Relaxed point defects in BaIn4O7 (Cmcm)

Each is one defect in a periodic cell, named by the atoms that it adds and removes. Nearby atoms may have rearranged, and its site needn't be the most stable one. Unless it was free, the lattice is the bulk crystal's, which may come from another functional.

In in place of one O atom (Ba10In41O69, charge +5), loosely relaxed in r2SCAN:
120
Lattice="-8.2403 -5.3865 0 8.2403 -5.3865 0 0 0 19.0514" pbc="T T T"
O -2.97 -3.887 0.631
O -1.656 -8.94 0.846
O 1.66 -8.923 0.792
O 3.251 -3.56 0.815
In 3.214 -7.402 1.295
In -1.711 -1.992 1.285
In 1.735 -1.963 1.321
In -3.369 -7.688 1.39
In 0.049 -7.625 1.357
O -1.588 -6.118 1.95
O 4.92 -6.192 2.029
O 0.002 -0.806 2.021
O -4.884 -6.157 2.091
O 1.576 -6.134 2.097
In -6.542 -4.652 2.792
In -3.285 -4.668 2.791
In 3.253 -4.685 2.79
In 6.613 -4.687 2.808
O -1.517 -3.34 2.883
O 1.549 -3.294 2.931
In 0.051 -4.769 3.018
O -4.869 -3.258 2.958
O 0.024 -8.713 3.12
O 4.926 -3.358 3.146
O -3.238 -5.32 4.734
O 3.254 -5.331 4.748
Ba -4.943 -7.335 4.833
Ba 4.959 -7.33 4.806
O -6.552 -5.295 4.754
O 6.596 -5.325 4.774
Ba 0.015 -1.913 4.815
Ba -1.652 -7.411 4.873
Ba 1.673 -7.404 4.863
O -0.004 -5.423 4.905
O -4.917 -3.319 6.444
O -1.627 -3.303 6.428
O 1.644 -3.307 6.435
O 0.007 -8.72 6.47
O 4.942 -3.325 6.459
In -3.268 -4.683 6.845
In -6.572 -4.693 6.878
In 0.008 -4.686 6.916
In 3.289 -4.688 6.85
In 6.594 -4.701 6.89
O -4.928 -6.173 7.384
O -1.654 -6.178 7.424
O 1.665 -6.178 7.428
O 4.947 -6.178 7.384
O 0.015 -0.788 7.402
In -1.643 -2.142 8.241
In 1.658 -2.138 8.247
In -3.293 -7.527 8.255
In 0.008 -7.534 8.261
In 3.308 -7.526 8.253
O -1.645 -8.927 8.731
O 1.664 -8.924 8.724
O -3.281 -3.535 8.712
O 0.008 -3.529 8.727
O 3.295 -3.534 8.716
O -3.292 -7.226 10.335
O 0.004 -7.224 10.339
O 3.3 -7.225 10.337
O -1.643 -1.833 10.322
O 1.658 -1.833 10.331
In -1.644 -8.616 10.815
In 1.655 -8.619 10.811
In -3.291 -3.233 10.799
In 0.007 -3.229 10.808
In 3.3 -3.234 10.805
O 0.008 -9.967 11.648
O -4.935 -4.582 11.644
O -1.64 -4.582 11.643
O 1.652 -4.587 11.65
O 4.938 -4.584 11.65
In -6.579 -6.066 12.197
In -3.294 -6.074 12.185
In -0.003 -6.073 12.199
In 3.296 -6.071 12.198
In 6.599 -6.061 12.174
O -4.935 -7.446 12.61
O -1.65 -7.448 12.618
O 1.646 -7.441 12.613
O 4.952 -7.435 12.593
O 0.008 -2.048 12.595
Ba 0.001 -8.807 14.231
Ba -4.937 -3.368 14.227
Ba -1.647 -3.38 14.193
Ba 1.659 -3.413 14.205
Ba 4.932 -3.447 14.228
O 3.274 -5.462 14.319
O -6.553 -5.408 14.279
O -3.287 -5.398 14.252
O -0.013 -5.418 14.285
O 6.592 -5.414 14.262
O 0.005 -1.979 15.876
O 4.977 -7.41 15.985
O -4.976 -7.5 16.066
O -1.679 -7.45 16.053
O 1.643 -7.492 16.087
In -3.379 -6.12 16.146
In 0.034 -6.123 16.208
In -6.58 -6.041 16.243
In 6.597 -6.02 16.24
In 3.291 -6.066 16.297
O 0.004 -9.95 17.027
O -4.9 -4.62 16.974
O 1.591 -4.601 17.011
O 4.942 -4.582 17.04
O -1.589 -4.609 17.093
In 0.068 -3.164 17.534
In -3.343 -3.163 17.7
In -1.651 -8.675 17.788
In 1.694 -8.715 17.771
In 3.281 -3.302 17.79
O 3.32 -7.229 18.287
O -1.525 -1.953 18.275
O 1.576 -1.917 18.307
O -3.229 -7.05 18.379
O -0.223 -6.925 18.398
In -1.824 -5.562 18.96

In in place of one O atom (Ba10In41O69, charge -1), loosely relaxed in r2SCAN:
120
Lattice="-8.2403 -5.3865 0 8.2403 -5.3865 0 0 0 19.0514" pbc="T T T"
O -0.004 -3.448 0.724
O -1.654 -8.907 0.775
O 1.639 -8.871 0.806
O -3.27 -3.514 0.773
O 3.261 -3.51 0.774
In -3.367 -7.525 1.226
In 3.363 -7.498 1.24
In 1.64 -2.047 1.25
In -0.057 -7.434 1.271
In -1.636 -2.112 1.277
O -2.004 -6.191 2.075
O 5.058 -6.155 2.062
O -5.067 -6.116 2.093
O 2.002 -6.14 2.069
O -0.011 -0.751 2.075
In 0.218 -4.812 2.287
In -3.381 -4.67 2.614
In 6.604 -4.688 2.606
In -6.597 -4.613 2.681
In 3.343 -4.635 2.714
O 1.617 -3.252 3.035
O -0.006 -8.661 3.053
O -4.926 -3.262 3.085
O 4.929 -3.308 3.052
O -1.711 -3.245 3.157
Ba -1.704 -7.681 4.763
Ba -4.952 -7.299 4.763
Ba 1.625 -7.287 4.763
Ba 4.912 -7.195 4.763
O -3.114 -5.289 4.763
O -6.528 -5.199 4.763
O 3.216 -5.243 4.763
O 6.584 -5.159 4.763
In -1.075 -4.652 4.763
Ba 0.047 -1.703 4.763
O -4.926 -3.262 6.442
O -1.71 -3.246 6.37
O -0.005 -8.661 6.473
O 1.617 -3.253 6.491
O 4.929 -3.308 6.474
In -6.596 -4.613 6.845
In 3.343 -4.636 6.812
In -3.382 -4.67 6.912
In 6.605 -4.688 6.921
In 0.218 -4.813 7.239
O -2.005 -6.192 7.45
O -5.067 -6.116 7.433
O 5.059 -6.156 7.464
O 2.003 -6.141 7.457
O -0.011 -0.751 7.452
In -1.636 -2.112 8.248
In -3.367 -7.525 8.3
In 3.363 -7.499 8.287
In -0.057 -7.433 8.255
In 1.64 -2.047 8.276
O 1.639 -8.871 8.72
O -1.654 -8.907 8.751
O -3.269 -3.515 8.753
O 3.261 -3.51 8.752
O -0.003 -3.448 8.801
O -3.317 -7.274 10.407
O -0.013 -7.254 10.387
O 3.316 -7.266 10.394
O -1.65 -1.856 10.377
O 1.645 -1.841 10.387
In -1.652 -8.672 10.839
In 1.644 -8.662 10.81
In -3.283 -3.283 10.856
In 3.277 -3.285 10.854
In -0.003 -3.247 10.884
O 0.001 -10.027 11.632
O -4.933 -4.642 11.628
O -1.644 -4.635 11.64
O 1.636 -4.634 11.632
O 4.93 -4.648 11.64
In -6.59 -6.106 12.267
In -3.305 -6.135 12.265
In -0.003 -6.134 12.256
In 3.3 -6.136 12.262
In 6.587 -6.115 12.264
O -4.963 -7.513 12.646
O -1.655 -7.517 12.635
O 1.652 -7.519 12.619
O 4.958 -7.512 12.646
O -0.001 -2.101 12.66
Ba 0.001 -8.844 14.288
O -6.587 -5.462 14.288
O -3.3 -5.487 14.288
O 0.001 -5.5 14.289
O 3.29 -5.495 14.289
O 6.589 -5.465 14.288
Ba -4.942 -3.463 14.289
Ba -1.646 -3.481 14.289
Ba 1.644 -3.478 14.289
Ba 4.937 -3.472 14.288
O -4.963 -7.513 15.931
O -1.655 -7.517 15.943
O 4.957 -7.512 15.931
O -0.001 -2.1 15.917
O 1.652 -7.519 15.958
In -6.59 -6.105 16.309
In -3.305 -6.135 16.312
In -0.003 -6.134 16.322
In 3.3 -6.135 16.316
In 6.587 -6.114 16.312
O 0 -10.027 16.945
O -4.933 -4.641 16.948
O -1.644 -4.635 16.937
O 1.636 -4.634 16.945
O 4.93 -4.647 16.937
In -1.652 -8.672 17.739
In -3.283 -3.282 17.722
In 3.277 -3.284 17.724
In -0.003 -3.246 17.693
In 1.644 -8.662 17.767
O -3.317 -7.274 18.171
O -0.013 -7.254 18.191
O 3.316 -7.266 18.184
O -1.65 -1.855 18.2
O 1.645 -1.84 18.191

In in place of one O atom (Ba10In41O69, charge +2, atomic moments summing to 0.8 μB), loosely relaxed in r2SCAN:
120
Lattice="-8.2403 -5.3865 0 8.2403 -5.3865 0 0 0 19.0514" pbc="T T T"
O -3.122 -3.762 0.681
O -1.626 -8.933 0.83
O 1.672 -8.949 0.796
O 3.313 -3.512 0.786
In -3.306 -7.594 1.342
In 0.076 -7.624 1.344
In 3.275 -7.49 1.275
In -1.707 -2.008 1.262
In 1.751 -1.96 1.316
O -1.591 -6.117 1.984
O 1.618 -6.162 2.122
O 4.907 -6.193 2.066
O 0.007 -0.798 2.065
O -4.873 -6.157 2.154
In 3.289 -4.699 2.731
In -6.558 -4.673 2.791
In -3.295 -4.666 2.784
In 6.609 -4.692 2.771
In 0.057 -4.755 2.929
O -1.548 -3.33 2.93
O 1.592 -3.302 2.946
O -4.896 -3.27 3.025
O 0.023 -8.702 3.133
O 4.943 -3.33 3.107
Ba -4.939 -7.354 4.803
Ba -1.651 -7.386 4.834
Ba 1.676 -7.369 4.833
Ba 4.954 -7.32 4.788
O -6.562 -5.314 4.793
O -3.257 -5.322 4.767
O 3.275 -5.305 4.758
O 6.599 -5.319 4.788
Ba 0.009 -1.93 4.789
O -0.001 -5.375 4.87
O -4.925 -3.296 6.449
O -1.636 -3.286 6.437
O 1.643 -3.291 6.443
O 0.006 -8.693 6.465
O 4.946 -3.302 6.459
In -3.28 -4.676 6.833
In 3.292 -4.68 6.833
In -6.577 -4.685 6.855
In 0.003 -4.675 6.886
In 6.596 -4.691 6.858
O -4.93 -6.166 7.422
O -1.649 -6.168 7.438
O 1.659 -6.165 7.444
O 4.943 -6.167 7.415
O 0.008 -0.781 7.428
In -1.646 -2.129 8.249
In -3.295 -7.519 8.255
In 0.004 -7.524 8.256
In 3.304 -7.517 8.254
In 1.653 -2.129 8.251
O -1.647 -8.93 8.724
O 1.659 -8.927 8.72
O -3.286 -3.537 8.715
O 0.002 -3.532 8.726
O 3.293 -3.538 8.716
O -3.296 -7.243 10.342
O 0 -7.243 10.34
O 3.296 -7.239 10.342
O -1.648 -1.845 10.338
O 1.65 -1.849 10.341
In -1.647 -8.648 10.815
In 1.649 -8.647 10.812
In -3.293 -3.256 10.809
In 0 -3.252 10.816
In 3.293 -3.261 10.811
O 0 -10.002 11.637
O -4.955 -4.612 11.617
O -1.646 -4.608 11.615
O 1.645 -4.609 11.617
O 4.949 -4.612 11.631
In -6.588 -6.099 12.226
In -3.294 -6.102 12.208
In -0.004 -6.096 12.211
In 3.288 -6.095 12.218
In 6.588 -6.094 12.224
O -4.941 -7.485 12.607
O -1.643 -7.484 12.608
O 1.639 -7.478 12.606
O 4.942 -7.476 12.602
O -0.004 -2.087 12.61
O -3.309 -5.435 14.224
O -0.008 -5.411 14.243
Ba -4.96 -3.431 14.245
Ba -0.001 -8.85 14.261
O -6.589 -5.489 14.298
O 6.596 -5.47 14.299
O 3.278 -5.439 14.255
Ba 4.949 -3.451 14.261
Ba -1.657 -3.398 14.264
Ba 1.652 -3.394 14.27
O 4.919 -7.41 15.935
O -1.644 -7.468 15.984
O 1.625 -7.482 15.995
O -4.921 -7.482 16.059
O 0.006 -2.1 16.054
In -3.342 -6.089 16.208
In 0.027 -6.083 16.197
In -6.599 -6.075 16.325
In 3.274 -6.064 16.265
In 6.599 -6.067 16.325
O -1.844 -4.659 16.889
O -4.991 -4.586 16.925
O 1.691 -4.618 16.881
O -0.009 -9.961 16.996
O 4.945 -4.545 17.003
In -3.392 -3.173 17.676
In -1.649 -8.619 17.773
In 1.631 -8.649 17.751
In 3.272 -3.317 17.761
In 0.052 -3.196 17.863
O -1.704 -1.805 18.239
O 3.27 -7.217 18.253
O -0.095 -7.038 18.32
O 1.675 -1.83 18.29
O -3.045 -6.896 18.398
In -1.51 -5.306 18.983

In in place of one O atom (Ba10In41O69, charge +4, atomic moments summing to 0.6 μB), relaxed in r2SCAN:
120
Lattice="-8.2403 -5.3865 0 8.2403 -5.3865 0 0 0 19.0514" pbc="T T T"
O -3.031 -3.848 0.651
O -1.642 -8.939 0.84
O 1.668 -8.938 0.794
O 3.281 -3.544 0.801
In 3.244 -7.441 1.286
In -1.702 -2.019 1.268
In 1.735 -1.978 1.309
In -3.344 -7.651 1.366
In 0.065 -7.632 1.351
O 4.927 -6.197 2.039
O -1.584 -6.12 1.963
O 0.004 -0.809 2.035
O -4.893 -6.159 2.112
O 1.605 -6.151 2.107
In -6.546 -4.663 2.788
In -3.295 -4.666 2.789
In 3.273 -4.69 2.766
In 6.611 -4.692 2.788
O -1.538 -3.332 2.909
O 1.574 -3.294 2.937
In 0.054 -4.756 2.966
O -4.882 -3.261 2.984
O 0.025 -8.715 3.124
O 4.935 -3.345 3.125
O -3.25 -5.322 4.742
O 3.267 -5.318 4.746
Ba -4.94 -7.344 4.822
Ba 4.955 -7.325 4.8
O -6.556 -5.306 4.76
O 6.598 -5.324 4.769
Ba 0.012 -1.923 4.807
Ba -1.653 -7.396 4.856
Ba 1.676 -7.384 4.851
O -0.002 -5.395 4.876
O -4.921 -3.311 6.443
O -1.633 -3.298 6.431
O 1.645 -3.302 6.438
O 0.007 -8.709 6.463
O 4.945 -3.316 6.456
In -3.274 -4.681 6.839
In 3.292 -4.684 6.844
In -6.574 -4.69 6.862
In 0.006 -4.682 6.9
In 6.596 -4.696 6.872
O -4.93 -6.171 7.393
O -1.651 -6.175 7.422
O 1.663 -6.174 7.427
O 4.947 -6.173 7.391
O 0.012 -0.785 7.405
In -1.644 -2.139 8.246
In 1.656 -2.137 8.25
In -3.294 -7.526 8.255
In 0.007 -7.533 8.259
In 3.306 -7.526 8.253
O -1.646 -8.929 8.726
O 1.662 -8.927 8.719
O -3.284 -3.537 8.713
O 0.005 -3.532 8.726
O 3.295 -3.537 8.716
O -3.294 -7.232 10.337
O 0.002 -7.231 10.338
O 3.298 -7.23 10.338
O -1.645 -1.838 10.329
O 1.655 -1.84 10.335
In -1.645 -8.627 10.815
In 1.652 -8.629 10.811
In -3.292 -3.241 10.805
In 0.004 -3.238 10.813
In 3.297 -3.244 10.809
O 0.004 -9.981 11.646
O -4.943 -4.594 11.635
O -1.644 -4.591 11.635
O 1.65 -4.594 11.64
O 4.943 -4.595 11.646
In -6.582 -6.078 12.21
In -3.292 -6.082 12.198
In -0.003 -6.08 12.204
In 3.291 -6.078 12.21
In 6.593 -6.074 12.198
O -4.935 -7.459 12.611
O -1.646 -7.462 12.615
O 1.642 -7.456 12.611
O 4.946 -7.45 12.599
O 0.003 -2.062 12.602
Ba 0 -8.83 14.243
O -3.293 -5.411 14.248
Ba -4.95 -3.396 14.234
Ba -1.65 -3.383 14.225
Ba 1.656 -3.398 14.237
Ba 4.942 -3.446 14.245
O -6.569 -5.448 14.295
O -0.01 -5.41 14.263
O 3.273 -5.448 14.296
O 6.593 -5.441 14.286
O -1.66 -7.453 16.027
O 4.944 -7.408 15.967
O 0.006 -2.037 15.966
O -4.943 -7.488 16.069
O 1.635 -7.487 16.052
In -3.354 -6.097 16.179
In 0.035 -6.104 16.194
In -6.588 -6.06 16.284
In 3.281 -6.06 16.285
In 6.598 -6.046 16.281
O -0.003 -9.949 17.022
O -4.943 -4.603 16.957
O -1.696 -4.629 17.009
O 1.628 -4.603 16.967
O 4.945 -4.565 17.031
In -3.379 -3.167 17.689
In 0.051 -3.187 17.69
In 1.659 -8.683 17.765
In -1.652 -8.648 17.781
In 3.276 -3.307 17.776
O 3.291 -7.221 18.278
O -1.616 -1.884 18.254
O 1.623 -1.869 18.299
O -3.147 -6.975 18.395
O -0.167 -6.971 18.372
In -1.696 -5.461 18.972

In in place of one Ba atom (Ba9In41O70, charge +1), loosely relaxed in r2SCAN:
120
Lattice="-8.2403 -5.3865 0 8.2403 -5.3865 0 0 0 19.0514" pbc="T T T"
O -1.644 -8.914 0.857
O 1.645 -8.914 0.858
O -3.248 -3.514 0.903
O 0 -3.535 0.868
O 3.248 -3.513 0.903
In -3.293 -7.512 1.317
In 0 -7.5 1.313
In 3.293 -7.513 1.318
In -1.623 -2.09 1.321
In 1.623 -2.09 1.322
O -4.929 -6.156 2.138
O 4.929 -6.156 2.137
O -1.655 -6.112 2.139
O 1.656 -6.113 2.139
O 0 -0.738 2.106
In -6.613 -4.701 2.742
In 6.613 -4.701 2.742
In -3.278 -4.641 2.743
In 3.278 -4.642 2.743
In 0 -4.612 2.779
O 0 -8.678 3.127
O -4.978 -3.323 3.12
O 4.977 -3.322 3.12
O -1.503 -3.104 3.239
O 1.504 -3.105 3.238
Ba -4.919 -7.324 4.764
Ba -1.647 -7.289 4.765
Ba 1.649 -7.288 4.763
Ba 4.915 -7.323 4.763
O -6.808 -5.594 4.763
O 6.807 -5.594 4.763
O 0 -5.33 4.763
O -3.287 -5.24 4.763
O 3.288 -5.238 4.763
In 0 -1.886 4.763
O -1.504 -3.104 6.287
O 1.503 -3.105 6.288
O 0 -8.678 6.4
O -4.978 -3.323 6.406
O 4.977 -3.322 6.406
In 0 -4.612 6.747
In -6.613 -4.701 6.783
In 6.613 -4.701 6.784
In -3.278 -4.642 6.783
In 3.278 -4.642 6.783
O -4.929 -6.155 7.389
O 4.929 -6.155 7.389
O -1.656 -6.112 7.387
O 1.656 -6.112 7.387
O 0 -0.738 7.421
In -3.293 -7.512 8.208
In 0 -7.499 8.213
In 3.293 -7.512 8.208
In -1.623 -2.09 8.205
In 1.623 -2.089 8.205
O -3.248 -3.514 8.622
O 3.248 -3.513 8.622
O -1.644 -8.914 8.668
O 1.645 -8.914 8.668
O 0 -3.534 8.657
O -3.309 -7.279 10.305
O 0 -7.261 10.311
O 3.309 -7.279 10.305
O -1.645 -1.876 10.308
O 1.645 -1.876 10.308
In -1.648 -8.682 10.784
In 1.649 -8.681 10.784
In -3.285 -3.293 10.773
In 0 -3.295 10.778
In 3.285 -3.293 10.773
O 0.001 -10.036 11.595
O -4.934 -4.649 11.584
O -1.651 -4.65 11.586
O 1.651 -4.65 11.586
O 4.935 -4.649 11.585
In -6.593 -6.138 12.238
In -3.299 -6.138 12.235
In 0 -6.136 12.234
In 3.299 -6.139 12.235
In 6.593 -6.138 12.238
O -4.947 -7.526 12.58
O -1.65 -7.523 12.58
O 1.651 -7.523 12.58
O 4.947 -7.526 12.58
O 0.001 -2.142 12.582
Ba 0.001 -8.859 14.288
O -6.592 -5.503 14.289
O -3.298 -5.509 14.288
O 0 -5.51 14.288
O 3.298 -5.509 14.288
O 6.592 -5.503 14.288
Ba -4.943 -3.476 14.288
Ba -1.648 -3.482 14.287
Ba 1.648 -3.481 14.288
Ba 4.943 -3.475 14.289
O -4.947 -7.526 15.997
O -1.65 -7.523 15.997
O 1.651 -7.524 15.997
O 4.948 -7.526 15.997
O 0 -2.143 15.995
In -6.593 -6.138 16.339
In -3.299 -6.139 16.342
In 0.001 -6.137 16.343
In 3.299 -6.139 16.342
In 6.593 -6.138 16.339
O 0 -10.035 16.982
O -1.651 -4.65 16.991
O -4.934 -4.649 16.993
O 1.651 -4.65 16.991
O 4.934 -4.649 16.993
In -1.649 -8.681 17.794
In 1.649 -8.681 17.794
In -3.285 -3.293 17.804
In 0 -3.295 17.799
In 3.285 -3.293 17.804
O -3.309 -7.278 18.272
O 0 -7.26 18.266
O 3.309 -7.278 18.273
O -1.645 -1.876 18.27
O 1.645 -1.876 18.27
